Relaxed surfaces of SrHgP2S6 (P312)

Miller indices refer to the conventional cell with roughly a = 6.5 Å, c = 6.7 Å. A slab's termination, or an adsorbate's site, needn't be the most stable one. Unless it was free, the lattice is the bulk crystal's, which may come from another functional.

A (0001) slab (2 Hg, 4 P, 12 S and 2 Sr atoms), relaxed in r2SCAN+rVV10 with the first 8 atoms held:
20
Lattice="6.4956 0 0 -3.2478 5.6254 0 0 0 25.6956" pbc="T T F"
P 0 0 10.58
S 1.933 0.157 11.182
S 5.393 1.596 11.182
S 2.417 3.873 11.182
S 4.563 0.157 14.514
S 1.102 1.596 14.514
S 4.079 3.873 14.514
P 0 0 15.115
S 4.567 0.173 7.697
S 1.114 1.584 7.697
S 4.062 3.869 7.697
P 0 0 8.303
Hg 3.248 1.875 9.445
Sr 0 3.75 9.431
Hg 3.248 1.875 16.251
Sr 0 3.75 16.264
P 0 0 17.392
S 1.928 0.173 17.998
S 5.382 1.584 17.998
S 2.433 3.869 17.998

A (10-13) slab (5 Hg, 10 P, 30 S and 5 Sr atoms), relaxed in r2SCAN+rVV10 with the first 22 atoms held:
50
Lattice="6.4956 0 0 3.2478 18.1997 0 0 0 28.3063" pbc="T T F"
S 1.102 5.93 11.912
S 5.665 14.561 12.182
S 4.563 4.595 12.451
Sr 6.496 8.579 12.72
S 8.641 12.449 13.035
P 6.496 4.675 13.067
P 3.248 10.744 13.074
S 0.831 2.825 13.166
Hg 3.248 6.84 13.422
S 5.181 11.115 13.573
S 4.35 0.713 14.018
S 2.417 9.345 14.288
S 4.563 17.579 14.557
Sr 3.248 3.363 14.826
S 5.393 7.233 15.141
P 6.496 5.528 15.18
P 6.496 17.659 15.173
S 7.326 15.808 15.272
Hg 6.496 1.624 15.528
S 1.933 5.899 15.68
S 4.35 13.697 16.124
S 5.665 4.128 16.394
S 7.882 16.519 7.906
S 4.846 15.008 8.125
P 6.711 15.153 8.885
S 7.488 13.273 8.979
Hg 3.383 16.911 9.454
S 4.399 11.101 9.808
S 7.831 9.816 10.335
Sr 3.346 13.754 10.615
S 5.412 17.692 10.778
P 3.26 9.881 10.966
P 6.514 15.975 10.986
S 4.07 8.02 11.07
Hg 6.54 12.083 11.308
S 8.39 16.303 11.667
S 7.892 12.177 16.671
Sr 3.249 16.335 16.992
S 2.137 2.01 17.245
P 3.247 0.304 17.287
P 3.346 12.337 17.287
S 4.235 10.553 17.386
Hg 6.514 14.467 17.506
S 5.18 0.714 17.773
S 5.719 17.089 18.496
Sr 6.523 11.223 19.095
S 8.56 14.855 19.311
P 3.241 13.183 19.384
S 5.158 13.693 19.874
S 2.54 11.719 20.558

A (0001) slab (3 Hg, 6 P, 18 S and 3 Sr atoms), relaxed in r2SCAN+rVV10 with the first 10 atoms held:
30
Lattice="6.4956 0 0 -3.2478 5.6254 0 0 0 32.5091" pbc="T T F"
S 4.563 0.157 14.514
S 1.102 1.596 14.514
S 4.079 3.873 14.514
P 0 0 15.115
Hg 3.248 1.875 16.255
Sr 0 3.75 16.255
P 0 0 17.394
S 1.933 0.157 17.996
S 5.393 1.596 17.996
S 2.417 3.873 17.996
S 4.567 0.173 7.697
S 1.114 1.584 7.697
S 4.062 3.869 7.697
P 0 0 8.303
Hg 3.248 1.875 9.445
Sr 0 3.75 9.431
P 0 0 10.58
S 1.933 0.157 11.182
S 5.393 1.596 11.182
S 2.417 3.873 11.182
S 4.563 0.157 21.327
S 1.102 1.596 21.327
S 4.079 3.873 21.327
P 0 0 21.929
Hg 3.248 1.875 23.064
Sr 0 3.75 23.078
P 0 0 24.206
S 1.928 0.173 24.812
S 5.382 1.584 24.812
S 2.433 3.869 24.812
